Relaxed structures: Immm Sr2PdO3(001) on Pnma MoO3(100)

1 cell of Sr2PdO3(001) on 1 of MoO3(100), with [100] along [010]; the film is strained by +4.8% and −2.3% in the plane and −0.3% along its normal. The learned potential PET-MAD placed the film on the substrate, for up to three pairs of terminations. DFT then relaxed up to 6 Å on each side of the interface, with the rest of the substrate held and the rest of the film rigid, and the same atoms of each slab alone.

The interface (6 Mo, 30 O, 4 Pd and 8 Sr atoms), relaxed in r2SCAN+rVV10:
48
Lattice="3.6869 0 0 0 3.9015 0 0 0 60.48" pbc="T T F"
O 0.919 0.112 7.457
Mo 0.919 0.282 9.113
O 0.918 2.015 9.33
O 2.762 3.886 9.654
O 0.917 0.001 11.491
O 2.76 1.88 11.791
Mo 2.764 3.609 12.019
O 2.765 3.767 13.684
O 0.922 1.817 14.279
Mo 0.922 1.651 15.945
O 0.922 3.819 16.167
O 2.765 1.95 16.475
O 0.922 1.951 18.296
O 2.765 0.082 18.604
Mo 2.765 2.25 18.826
O 2.765 2.085 20.492
O 0.922 0.134 21.087
Mo 0.921 0.306 22.748
O 0.92 2.036 22.963
O 2.764 0.019 23.29
O 0.921 3.872 25.082
O 2.764 1.902 25.452
Mo 2.764 3.68 25.621
O 2.766 3.825 27.315
Sr 2.972 0.011 29.852
O 1.039 1.958 29.872
O 1.381 0.008 31.856
Pd 1.099 1.958 31.862
Sr 3.058 0.007 33.731
O 1.157 1.958 33.936
O 3.026 0.007 36.179
Sr 1.183 1.958 36.364
Pd 3.026 0.007 38.233
O 3.027 1.958 38.232
Sr 1.183 1.958 40.101
O 3.027 0.007 40.287
O 1.183 1.957 42.549
Sr 3.026 0.007 42.734
O 1.184 0.007 44.601
Pd 1.182 1.958 44.603
Sr 3.027 0.007 46.471
O 1.183 1.958 46.657
O 3.052 0.006 48.914
Sr 1.151 1.958 49.1
Pd 3.084 0.006 50.974
O 2.828 1.958 51.011
Sr 1.148 1.956 52.851
O 3.077 0.007 53.013

The strained slab of Immm Sr2PdO3(001) alone (12 O, 4 Pd and 8 Sr atoms), relaxed in r2SCAN+rVV10:
24
Lattice="3.6869 0 0 0 3.9015 0 0 0 38.4" pbc="T T F"
O 1.128 1.954 7.595
Sr 3.067 0.004 7.77
O 1.409 0.004 9.608
Pd 1.126 1.954 9.641
Sr 3.069 0.004 11.53
O 1.159 1.955 11.706
O 3.036 0.004 13.963
Sr 1.193 1.955 14.148
Pd 3.035 0.004 16.017
O 3.037 1.955 16.015
Sr 1.193 1.955 17.884
O 3.037 0.005 18.07
O 1.193 1.955 20.333
Sr 3.036 0.005 20.518
O 1.194 0.005 22.385
Pd 1.192 1.955 22.387
Sr 3.036 0.005 24.254
O 1.193 1.955 24.44
O 3.062 0.003 26.698
Sr 1.161 1.955 26.883
Pd 3.094 0.003 28.757
O 2.838 1.955 28.794
Sr 1.157 1.954 30.635
O 3.087 0.004 30.796
